Relaxed structures from a DFT study of interstitial O at the coincidence interface of C54 TiSi2(001) with Ta-terminated WC-type TaN(0001)

They can include metastable forms and reference structures, such as a clean host or a free molecule. Learned potentials proposed many of the starting structures, and made any amorphous part.

A slab (N57OSi84Ta76Ti42), relaxed in r2SCAN with the first 59 atoms held:
260
Lattice="11.873 4.1324 0 2.3153 12.3972 0 0 0 34.83" pbc="T T F"
N 11.844 4.145 13.745
N 8.96 4.377 13.738
N 6.085 4.59 13.733
N 10.556 6.762 13.746
N 7.686 6.989 13.722
N 4.837 7.207 13.717
N 1.982 7.398 13.747
N 12.201 9.172 13.735
N 6.466 9.595 13.705
N 3.54 9.807 13.711
N 9.671 14.342 13.713
N 4.454 2.196 13.775
N 1.575 2.393 13.783
N 3.201 4.788 13.755
N 9.325 9.377 13.777
N 10.945 11.767 13.788
N 8.063 11.978 13.762
N 5.159 12.203 13.761
N 12.563 14.166 13.763
Ta 7.452 3.585 15.12
Ta 4.952 8.907 15.101
Ta 4.6 3.892 15.247
Ta 1.677 4.059 15.21
Ta 11.893 5.793 15.221
Ta 8.993 6.063 15.205
Ta 6.201 6.26 15.228
Ta 3.402 6.442 15.21
Ta 10.73 8.451 15.205
Ta 7.803 8.623 15.22
Ta 2.095 9.028 15.248
Ta 12.369 10.837 15.216
Ta 6.556 11.261 15.179
Ta 3.634 11.432 15.209
Ta 11.091 13.462 15.218
Ta 8.157 13.649 15.183
Ta 2.965 1.464 15.34
Ta 9.436 11.041 15.331
Ta 12.641 15.888 15.252
Si 10.111 5.504 17.448
Si 2.297 7.098 17.423
Si 11.968 9.564 17.449
Si 7.32 9.838 17.435
Si 5.025 10.939 17.399
Si 9.688 13.972 17.405
Si 5.088 2.686 17.46
Si 5.08 5.472 17.479
Si 7.348 7.04 17.46
Si 12.4 7.008 17.458
Ti 7.539 4.386 17.619
Ti 4.884 8.118 17.614
Si 2.646 9.87 17.597
Si 12.076 15.005 17.581
Ti 2.792 4.176 17.679
Ti 9.619 8.371 17.657
Ti 11.904 12.332 17.666
Ti 2.766 12.532 17.655
Ti 7.364 12.45 17.655
Si 2.771 1.491 17.88
Si 9.625 11.016 17.877
Ta 2.973 1.469 6.51
Ta 7.47 3.642 6.503
Ta 4.588 3.86 6.507
Ta 1.707 4.078 6.51
Ta 11.966 5.819 6.509
Ta 9.086 6.036 6.504
Ta 6.204 6.253 6.501
Ta 3.323 6.47 6.504
Ta 10.701 8.429 6.508
Ta 7.821 8.647 6.503
Ta 4.939 8.864 6.5
Ta 2.058 9.081 6.504
Ta 12.316 10.82 6.508
Ta 9.436 11.039 6.509
Ta 6.555 11.258 6.506
Ta 3.674 11.475 6.506
Ta 11.05 13.43 6.507
Ta 8.169 13.648 6.508
Ta 12.666 15.823 6.506
N 4.471 2.192 7.983
N 1.591 2.411 7.985
N 11.849 4.152 7.981
N 8.969 4.368 7.977
N 6.086 4.585 7.976
N 3.206 4.802 7.981
N 10.585 6.762 7.981
N 7.704 6.979 7.975
N 4.822 7.195 7.974
N 1.941 7.413 7.979
N 12.2 9.153 7.983
N 9.32 9.373 7.981
N 6.439 9.59 7.975
N 3.556 9.807 7.976
N 10.934 11.763 7.983
N 8.055 11.981 7.982
N 5.172 12.2 7.981
N 12.549 14.155 7.979
N 9.668 14.371 7.98
Ta 2.971 1.469 9.411
Ta 7.468 3.642 9.397
Ta 4.586 3.859 9.404
Ta 1.707 4.077 9.408
Ta 11.964 5.819 9.407
Ta 9.084 6.036 9.399
Ta 6.204 6.253 9.395
Ta 3.322 6.469 9.399
Ta 10.7 8.429 9.405
Ta 7.821 8.647 9.398
Ta 4.939 8.864 9.392
Ta 2.058 9.08 9.4
Ta 12.316 10.82 9.406
Ta 9.436 11.039 9.409
Ta 6.554 11.258 9.401
Ta 3.672 11.475 9.401
Ta 11.05 13.429 9.404
Ta 8.168 13.647 9.404
Ta 12.665 15.823 9.402
N 4.823 7.195 10.845
N 6.442 9.592 10.847
N 3.555 9.808 10.849
N 4.466 2.191 10.867
N 1.59 2.409 10.869
N 11.846 4.152 10.86
N 8.968 4.368 10.852
N 6.084 4.584 10.852
N 3.205 4.799 10.859
N 10.582 6.762 10.859
N 7.703 6.98 10.851
N 1.944 7.412 10.858
N 12.2 9.154 10.862
N 9.322 9.376 10.861
N 10.935 11.761 10.864
N 8.057 11.98 10.861
N 5.171 12.204 10.863
N 12.551 14.155 10.859
N 9.668 14.368 10.854
Ta 2.965 1.468 12.334
Ta 7.467 3.639 12.291
Ta 4.583 3.855 12.313
Ta 1.704 4.075 12.317
Ta 11.957 5.819 12.316
Ta 9.082 6.037 12.303
Ta 6.2 6.252 12.294
Ta 3.327 6.464 12.304
Ta 10.699 8.433 12.312
Ta 7.825 8.654 12.299
Ta 4.942 8.866 12.281
Ta 2.059 9.081 12.308
Ta 12.321 10.821 12.314
Ta 9.443 11.039 12.332
Ta 6.557 11.261 12.303
Ta 3.67 11.477 12.304
Ta 11.054 13.424 12.311
Ta 8.168 13.643 12.307
Ta 12.662 15.821 12.311
Ti 3.795 6.253 19.621
Ti 8.615 6.256 19.614
Si 8.68 3.506 19.703
Si 6.187 4.848 19.684
Si 10.969 4.833 19.718
Si 1.409 4.88 19.692
Si 11 7.626 19.674
Si 6.232 7.66 19.69
Si 3.724 8.99 19.71
Ti 6.154 10.379 19.7
Si 13.297 11.806 19.725
Ti 8.561 14.518 19.712
Ti 1.457 2.143 19.8
Si 3.912 3.475 19.778
Si 8.491 9.031 19.772
Ti 10.948 10.358 19.8
Si 3.853 11.775 19.794
Si 8.533 11.792 19.833
Si 6.188 13.1 19.831
Si 10.861 13.119 19.806
Ti 13.296 14.516 19.779
Si 3.792 4.881 21.835
Si 8.556 4.875 21.817
Ti 6.193 6.254 21.831
Si 3.847 7.627 21.835
Si 8.608 7.629 21.828
Si 1.456 0.721 21.892
Ti 3.86 2.12 21.912
Si 1.5 3.549 21.887
Si 6.269 3.529 21.852
Ti 1.427 6.257 21.864
Ti 10.972 6.25 21.853
Si 6.127 8.973 21.855
Si 10.901 8.957 21.892
Ti 3.795 10.362 21.89
Ti 8.546 10.374 21.921
Si 6.201 11.742 21.908
Si 10.952 11.776 21.907
Si 13.266 13.123 21.895
Si 8.517 13.151 21.915
Ti 10.927 14.537 21.883
Si 13.323 15.909 21.886
Si 7.422 5.577 23.943
Si 0.303 1.432 23.996
Si 2.609 2.8 23.985
Si 7.362 2.789 23.972
Ti 5.018 4.188 23.983
Ti 9.764 4.186 23.988
Si 2.676 5.583 23.964
Si 4.981 6.936 23.998
Si 9.735 6.941 23.971
Ti 2.63 8.315 23.998
Ti 7.391 8.324 23.977
Ti 12.145 8.323 24.017
Si 5.039 9.693 24.008
Si 9.811 9.707 24.01
Si 2.563 11.063 24.003
Si 7.33 11.07 24.038
Si 12.096 11.066 24.036
Ti 4.976 12.442 24.012
Ti 9.738 12.45 24.024
Si 7.377 13.829 24.05
Si 12.143 13.833 24.029
Si 2.667 1.47 26.111
Ti 2.667 4.197 26.101
Ti 7.377 4.185 26.085
Si 5.085 5.569 26.133
Si 9.79 5.59 26.092
Si 2.662 6.913 26.115
Si 7.376 6.901 26.079
Si 12.127 6.914 26.12
Si 2.605 9.709 26.124
Si 7.424 9.693 26.138
Si 9.757 11.05 26.142
Si 4.946 11.058 26.142
Si 9.698 13.864 26.131
Si 4.964 2.817 26.152
Ti 5.013 8.325 26.202
Ti 9.771 8.319 26.15
Si 12.214 9.689 26.175
Ti 2.593 12.443 26.165
Ti 7.349 12.438 26.232
Ti 12.116 12.454 26.227
Si 12.017 15.22 26.156
Ti 1.389 2.061 28.24
Si 10.732 4.714 28.193
Ti 8.653 6.31 28.219
Si 6.394 7.53 28.224
Si 11.154 7.804 28.209
Ti 6.188 10.374 28.226
Ti 13.218 14.506 28.247
Ti 6.151 2.156 28.274
Si 3.737 3.494 28.309
Si 6.306 4.888 28.291
Ti 3.899 6.226 28.263
Si 1.629 7.466 28.255
Si 3.604 9.079 28.266
Si 8.487 9.055 28.291
Ti 11.024 10.4 28.272
Si 3.905 11.694 28.291
Si 8.768 11.682 28.277
Si 5.971 13.248 28.253
Si 10.741 13.31 28.271
Si 8.477 3.622 28.355
Si 1.567 4.747 28.373
O 10.928 6.257 29.068

A slab (N57OSi84Ta76Ti42), relaxed in r2SCAN with the first 59 atoms held:
260
Lattice="11.873 4.1324 0 2.3153 12.3972 0 0 0 34.83" pbc="T T F"
N 11.844 4.145 13.745
N 8.96 4.377 13.738
N 6.085 4.59 13.733
N 10.556 6.762 13.746
N 7.686 6.989 13.722
N 4.837 7.207 13.717
N 1.982 7.398 13.747
N 12.201 9.172 13.735
N 6.466 9.595 13.705
N 3.54 9.807 13.711
N 9.671 14.342 13.713
N 4.454 2.196 13.775
N 1.575 2.393 13.783
N 3.201 4.788 13.755
N 9.325 9.377 13.777
N 10.945 11.767 13.788
N 8.063 11.978 13.762
N 5.159 12.203 13.761
N 12.563 14.166 13.763
Ta 7.452 3.585 15.12
Ta 4.952 8.907 15.101
Ta 4.6 3.892 15.247
Ta 1.677 4.059 15.21
Ta 11.893 5.793 15.221
Ta 8.993 6.063 15.205
Ta 6.201 6.26 15.228
Ta 3.402 6.442 15.21
Ta 10.73 8.451 15.205
Ta 7.803 8.623 15.22
Ta 2.095 9.028 15.248
Ta 12.369 10.837 15.216
Ta 6.556 11.261 15.179
Ta 3.634 11.432 15.209
Ta 11.091 13.462 15.218
Ta 8.157 13.649 15.183
Ta 2.965 1.464 15.34
Ta 9.436 11.041 15.331
Ta 12.641 15.888 15.252
Si 10.111 5.504 17.448
Si 2.297 7.098 17.423
Si 11.968 9.564 17.449
Si 7.32 9.838 17.435
Si 5.025 10.939 17.399
Si 9.688 13.972 17.405
Si 5.088 2.686 17.46
Si 5.08 5.472 17.479
Si 7.348 7.04 17.46
Si 12.4 7.008 17.458
Ti 7.539 4.386 17.619
Ti 4.884 8.118 17.614
Si 2.646 9.87 17.597
Si 12.076 15.005 17.581
Ti 2.792 4.176 17.679
Ti 9.619 8.371 17.657
Ti 11.904 12.332 17.666
Ti 2.766 12.532 17.655
Ti 7.364 12.45 17.655
Si 2.771 1.491 17.88
Si 9.625 11.016 17.877
Ta 2.973 1.469 6.51
Ta 7.47 3.642 6.503
Ta 4.588 3.86 6.507
Ta 1.707 4.078 6.51
Ta 11.966 5.819 6.509
Ta 9.086 6.036 6.504
Ta 6.204 6.253 6.501
Ta 3.323 6.47 6.504
Ta 10.701 8.429 6.508
Ta 7.821 8.647 6.503
Ta 4.939 8.864 6.5
Ta 2.058 9.081 6.504
Ta 12.316 10.82 6.508
Ta 9.436 11.039 6.509
Ta 6.555 11.258 6.506
Ta 3.674 11.475 6.506
Ta 11.05 13.43 6.507
Ta 8.169 13.648 6.508
Ta 12.666 15.823 6.506
N 4.471 2.192 7.983
N 1.591 2.411 7.985
N 11.849 4.152 7.981
N 8.969 4.368 7.977
N 6.086 4.585 7.976
N 3.206 4.802 7.981
N 10.585 6.762 7.981
N 7.704 6.979 7.975
N 4.822 7.195 7.974
N 1.941 7.413 7.979
N 12.2 9.153 7.983
N 9.32 9.373 7.981
N 6.439 9.59 7.975
N 3.556 9.807 7.976
N 10.934 11.763 7.983
N 8.055 11.981 7.982
N 5.172 12.2 7.981
N 12.549 14.155 7.979
N 9.668 14.371 7.98
Ta 2.971 1.469 9.411
Ta 7.468 3.642 9.397
Ta 4.586 3.859 9.404
Ta 1.707 4.077 9.408
Ta 11.964 5.819 9.407
Ta 9.084 6.036 9.399
Ta 6.204 6.253 9.395
Ta 3.322 6.469 9.399
Ta 10.7 8.429 9.405
Ta 7.821 8.647 9.398
Ta 4.939 8.864 9.392
Ta 2.058 9.08 9.4
Ta 12.316 10.82 9.406
Ta 9.436 11.039 9.409
Ta 6.554 11.258 9.401
Ta 3.672 11.475 9.402
Ta 11.05 13.429 9.404
Ta 8.168 13.647 9.404
Ta 12.665 15.823 9.402
N 4.823 7.195 10.845
N 6.442 9.592 10.847
N 3.555 9.808 10.849
N 4.466 2.191 10.867
N 1.59 2.409 10.869
N 11.846 4.152 10.86
N 8.968 4.368 10.852
N 6.084 4.584 10.852
N 3.205 4.799 10.859
N 10.582 6.762 10.859
N 7.703 6.98 10.851
N 1.944 7.412 10.858
N 12.2 9.154 10.862
N 9.322 9.376 10.861
N 10.935 11.761 10.864
N 8.057 11.98 10.861
N 5.171 12.204 10.863
N 12.551 14.155 10.859
N 9.668 14.368 10.854
Ta 2.965 1.468 12.334
Ta 7.467 3.639 12.291
Ta 4.583 3.855 12.313
Ta 1.704 4.075 12.317
Ta 11.957 5.819 12.316
Ta 9.082 6.037 12.303
Ta 6.2 6.252 12.294
Ta 3.327 6.464 12.304
Ta 10.699 8.433 12.312
Ta 7.825 8.654 12.299
Ta 4.942 8.866 12.281
Ta 2.059 9.081 12.308
Ta 12.321 10.821 12.314
Ta 9.443 11.039 12.332
Ta 6.557 11.261 12.303
Ta 3.67 11.477 12.304
Ta 11.054 13.424 12.311
Ta 8.168 13.643 12.307
Ta 12.662 15.821 12.311
Ti 3.794 6.252 19.621
Ti 8.616 6.258 19.618
Si 8.684 3.512 19.703
Si 10.974 4.84 19.719
Si 1.405 4.878 19.699
Si 6.186 4.852 19.687
Si 11.002 7.627 19.678
Si 6.232 7.657 19.696
Si 3.724 8.988 19.704
Ti 6.154 10.376 19.701
Si 13.294 11.8 19.725
Ti 8.564 14.521 19.71
Ti 1.462 2.147 19.804
Si 3.917 3.479 19.778
Si 8.487 9.025 19.774
Ti 10.943 10.354 19.801
Si 3.852 11.778 19.791
Si 8.529 11.789 19.829
Si 6.193 13.105 19.831
Si 10.861 13.12 19.803
Ti 13.297 14.517 19.775
Si 3.787 4.882 21.843
Si 8.552 4.88 21.827
Ti 6.198 6.249 21.844
Si 3.851 7.625 21.835
Si 8.615 7.629 21.845
Si 1.455 0.722 21.893
Ti 3.849 2.132 21.912
Si 1.502 3.547 21.902
Si 6.267 3.533 21.85
Ti 1.432 6.255 21.873
Ti 10.966 6.255 21.858
Si 6.13 8.97 21.858
Si 10.896 8.956 21.904
Ti 3.8 10.356 21.878
Ti 8.552 10.37 21.916
Si 6.197 11.742 21.901
Si 10.948 11.775 21.899
Si 13.273 13.122 21.879
Si 8.519 13.15 21.901
Ti 10.923 14.542 21.88
Si 13.319 15.913 21.876
Si 0.313 1.453 23.979
Si 2.612 2.807 24.039
Si 7.37 2.813 23.986
Ti 5.024 4.196 23.98
Ti 9.779 4.197 23.989
Si 2.675 5.564 24.002
Si 7.441 5.581 23.974
Si 4.969 6.936 23.988
Si 9.73 6.932 24.016
Ti 2.623 8.303 23.988
Ti 7.384 8.314 23.99
Ti 12.137 8.319 24.027
Si 5.026 9.694 24.022
Si 9.798 9.699 24.043
Si 2.578 11.064 23.971
Si 7.327 11.05 24.002
Si 12.081 11.056 24.007
Ti 4.98 12.449 24.016
Ti 9.728 12.444 24.016
Si 7.38 13.838 23.998
Si 12.136 13.823 23.991
Si 5.022 2.78 26.1
Ti 7.414 4.196 26.149
Si 5.069 5.573 26.122
Si 2.584 6.934 26.129
Si 7.394 6.919 26.114
Si 12.181 6.905 26.134
Si 2.619 9.729 26.092
Si 7.341 9.717 26.127
Si 12.112 9.716 26.142
Ti 7.333 12.442 26.117
Ti 2.627 12.455 26.099
Si 9.747 13.86 26.111
Si 12.084 15.185 26.099
Si 2.725 1.433 26.166
Ti 2.655 4.2 26.216
Si 9.862 5.551 26.153
Ti 4.988 8.303 26.204
Ti 9.76 8.312 26.228
Si 4.921 11.065 26.159
Si 9.654 11.078 26.179
Ti 12.105 12.446 26.16
Si 4.031 3.399 28.239
Si 8.811 3.663 28.195
Ti 3.828 6.256 28.213
Ti 8.662 6.263 28.247
Si 3.615 9.113 28.237
Si 10.699 12.973 28.202
Ti 13.216 14.458 28.223
Ti 8.611 14.58 28.234
Ti 1.531 2.086 28.288
Si 6.115 4.935 28.282
Si 1.243 4.955 28.274
Si 6.406 7.546 28.255
Si 11.137 7.466 28.267
Si 1.546 7.574 28.285
Si 8.383 9.161 28.264
Ti 6.11 10.406 28.279
Ti 10.859 10.371 28.272
Si 3.69 11.751 28.309
Si 6.262 13.149 28.321
Si 11.075 4.748 28.362
Si 8.434 11.888 28.384
O 10.921 14.519 29.068

A slab (N57OSi84Ta76Ti42), relaxed in r2SCAN with the first 59 atoms held:
260
Lattice="11.873 4.1324 0 2.3153 12.3972 0 0 0 34.83" pbc="T T F"
N 11.844 4.145 13.745
N 8.96 4.377 13.738
N 6.085 4.59 13.733
N 10.556 6.762 13.746
N 7.686 6.989 13.722
N 4.837 7.207 13.717
N 1.982 7.398 13.747
N 12.201 9.172 13.735
N 6.466 9.595 13.705
N 3.54 9.807 13.711
N 9.671 14.342 13.713
N 4.454 2.196 13.775
N 1.575 2.393 13.783
N 3.201 4.788 13.755
N 9.325 9.377 13.777
N 10.945 11.767 13.788
N 8.063 11.978 13.762
N 5.159 12.203 13.761
N 12.563 14.166 13.763
Ta 7.452 3.585 15.12
Ta 4.952 8.907 15.101
Ta 4.6 3.892 15.247
Ta 1.677 4.059 15.21
Ta 11.893 5.793 15.221
Ta 8.993 6.063 15.205
Ta 6.201 6.26 15.228
Ta 3.402 6.442 15.21
Ta 10.73 8.451 15.205
Ta 7.803 8.623 15.22
Ta 2.095 9.028 15.248
Ta 12.369 10.837 15.216
Ta 6.556 11.261 15.179
Ta 3.634 11.432 15.209
Ta 11.091 13.462 15.218
Ta 8.157 13.649 15.183
Ta 2.965 1.464 15.34
Ta 9.436 11.041 15.331
Ta 12.641 15.888 15.252
Si 10.111 5.504 17.448
Si 2.297 7.098 17.423
Si 11.968 9.564 17.449
Si 7.32 9.838 17.435
Si 5.025 10.939 17.399
Si 9.688 13.972 17.405
Si 5.088 2.686 17.46
Si 5.08 5.472 17.479
Si 7.348 7.04 17.46
Si 12.4 7.008 17.458
Ti 7.539 4.386 17.619
Ti 4.884 8.118 17.614
Si 2.646 9.87 17.597
Si 12.076 15.005 17.581
Ti 2.792 4.176 17.679
Ti 9.619 8.371 17.657
Ti 11.904 12.332 17.666
Ti 2.766 12.532 17.655
Ti 7.364 12.45 17.655
Si 2.771 1.491 17.88
Si 9.625 11.016 17.877
Ta 2.973 1.469 6.51
Ta 7.47 3.642 6.503
Ta 4.588 3.86 6.507
Ta 1.707 4.078 6.51
Ta 11.966 5.819 6.509
Ta 9.086 6.036 6.504
Ta 6.204 6.253 6.501
Ta 3.323 6.47 6.504
Ta 10.701 8.429 6.508
Ta 7.821 8.647 6.503
Ta 4.939 8.864 6.5
Ta 2.058 9.081 6.504
Ta 12.316 10.82 6.508
Ta 9.436 11.039 6.509
Ta 6.555 11.258 6.506
Ta 3.674 11.475 6.506
Ta 11.05 13.43 6.507
Ta 8.169 13.648 6.508
Ta 12.666 15.823 6.506
N 4.471 2.192 7.983
N 1.591 2.411 7.985
N 11.849 4.152 7.981
N 8.969 4.368 7.977
N 6.086 4.585 7.976
N 3.206 4.802 7.981
N 10.585 6.762 7.981
N 7.704 6.979 7.975
N 4.822 7.195 7.974
N 1.941 7.413 7.979
N 12.2 9.153 7.983
N 9.32 9.373 7.981
N 6.439 9.59 7.975
N 3.556 9.807 7.976
N 10.934 11.763 7.983
N 8.055 11.981 7.982
N 5.172 12.2 7.981
N 12.549 14.155 7.979
N 9.668 14.371 7.98
Ta 2.971 1.469 9.411
Ta 7.468 3.642 9.397
Ta 4.586 3.859 9.404
Ta 1.707 4.077 9.408
Ta 11.964 5.819 9.407
Ta 9.084 6.036 9.399
Ta 6.204 6.253 9.395
Ta 3.322 6.469 9.399
Ta 10.7 8.429 9.405
Ta 7.821 8.647 9.398
Ta 4.939 8.864 9.392
Ta 2.058 9.08 9.4
Ta 12.316 10.82 9.406
Ta 9.436 11.039 9.409
Ta 6.554 11.258 9.401
Ta 3.672 11.475 9.401
Ta 11.05 13.429 9.404
Ta 8.168 13.647 9.404
Ta 12.665 15.823 9.402
N 4.823 7.195 10.845
N 6.442 9.592 10.847
N 3.555 9.808 10.849
N 4.466 2.191 10.867
N 1.59 2.409 10.869
N 11.846 4.152 10.86
N 8.968 4.368 10.852
N 6.084 4.584 10.852
N 3.205 4.799 10.859
N 10.582 6.762 10.859
N 7.703 6.98 10.851
N 1.944 7.413 10.858
N 12.2 9.154 10.862
N 9.322 9.376 10.861
N 10.935 11.761 10.864
N 8.057 11.98 10.861
N 5.171 12.204 10.863
N 12.551 14.155 10.859
N 9.668 14.368 10.854
Ta 2.965 1.468 12.334
Ta 7.467 3.639 12.291
Ta 4.583 3.855 12.313
Ta 1.704 4.075 12.317
Ta 11.957 5.819 12.316
Ta 9.082 6.037 12.303
Ta 6.2 6.252 12.294
Ta 3.327 6.464 12.304
Ta 10.699 8.433 12.312
Ta 7.825 8.654 12.299
Ta 4.942 8.866 12.281
Ta 2.059 9.081 12.308
Ta 12.321 10.821 12.314
Ta 9.443 11.039 12.332
Ta 6.557 11.261 12.303
Ta 3.67 11.477 12.304
Ta 11.054 13.424 12.311
Ta 8.168 13.643 12.307
Ta 12.662 15.821 12.311
Ti 3.793 6.25 19.62
Ti 8.614 6.257 19.619
Si 8.685 3.514 19.705
Si 6.184 4.849 19.689
Si 10.973 4.842 19.72
Si 1.403 4.876 19.694
Si 11.001 7.627 19.682
Si 6.229 7.655 19.692
Si 3.727 8.987 19.702
Ti 6.154 10.378 19.696
Si 13.292 11.8 19.722
Ti 8.565 14.523 19.714
Ti 1.462 2.148 19.803
Si 3.919 3.481 19.781
Si 8.488 9.028 19.772
Ti 10.942 10.355 19.801
Si 3.855 11.783 19.788
Si 8.531 11.792 19.831
Si 6.195 13.11 19.831
Si 10.865 13.122 19.805
Ti 13.3 14.519 19.776
Si 3.787 4.88 21.848
Si 8.548 4.881 21.833
Ti 6.201 6.248 21.841
Si 3.85 7.625 21.83
Si 8.611 7.629 21.842
Si 6.133 8.97 21.844
Si 1.45 0.726 21.893
Ti 3.849 2.132 21.917
Si 1.504 3.547 21.904
Si 6.27 3.533 21.866
Ti 1.436 6.249 21.863
Ti 10.967 6.253 21.866
Si 10.896 8.956 21.902
Ti 3.792 10.363 21.868
Ti 8.553 10.371 21.917
Si 6.196 11.743 21.893
Si 10.945 11.777 21.897
Si 13.274 13.118 21.876
Si 8.519 13.152 21.908
Ti 10.919 14.545 21.882
Si 13.32 15.911 21.881
Si 0.314 1.445 23.999
Si 2.605 2.811 24.039
Si 7.375 2.807 24.025
Ti 5.023 4.195 23.997
Ti 9.777 4.194 23.985
Si 2.667 5.564 24.015
Si 7.434 5.577 23.995
Si 4.962 6.914 23.965
Si 9.718 6.936 24.002
Ti 2.625 8.304 23.989
Ti 7.372 8.306 23.984
Ti 12.13 8.311 24.025
Si 5.03 9.704 23.967
Si 9.787 9.694 24.048
Si 12.09 11.045 23.981
Si 2.579 11.069 23.994
Si 7.333 11.069 24.004
Ti 9.732 12.447 24.024
Ti 4.987 12.46 24.004
Si 12.141 13.83 23.973
Si 7.39 13.856 24.005
Si 5.058 2.786 26.129
Si 5.026 5.584 26.136
Si 9.811 5.559 26.116
Si 2.557 6.944 26.142
Si 12.136 6.923 26.146
Ti 4.988 8.322 26.106
Si 2.663 9.698 26.125
Si 7.346 9.719 26.104
Si 12.094 9.728 26.126
Si 4.957 11.055 26.107
Ti 12.11 12.44 26.097
Ti 7.374 12.477 26.118
Si 12.12 15.159 26.097
Si 2.731 1.429 26.156
Ti 2.643 4.19 26.233
Ti 7.426 4.195 26.198
Si 7.348 6.959 26.161
Ti 9.732 8.297 26.228
Si 9.677 11.072 26.182
Ti 2.624 12.452 26.157
Si 9.809 13.837 26.167
Ti 1.515 2.109 28.246
Si 8.774 3.368 28.228
Ti 8.567 6.135 28.214
Si 6.069 7.49 28.227
Si 8.457 9.299 28.222
Ti 6.119 10.337 28.242
Si 3.934 11.753 28.246
Si 4.046 3.393 28.264
Si 6.058 4.946 28.319
Si 10.849 4.862 28.257
Si 1.217 4.96 28.251
Ti 3.73 6.205 28.258
Si 11.088 7.486 28.291
Si 3.722 8.906 28.255
Ti 10.877 10.386 28.288
Si 13.268 11.829 28.292
Si 6.167 13.045 28.318
Si 11.015 13.065 28.312
Ti 8.609 14.487 28.281
Ti 13.368 14.53 28.266
Si 8.408 11.819 28.369
O 7.13 8.557 29.161
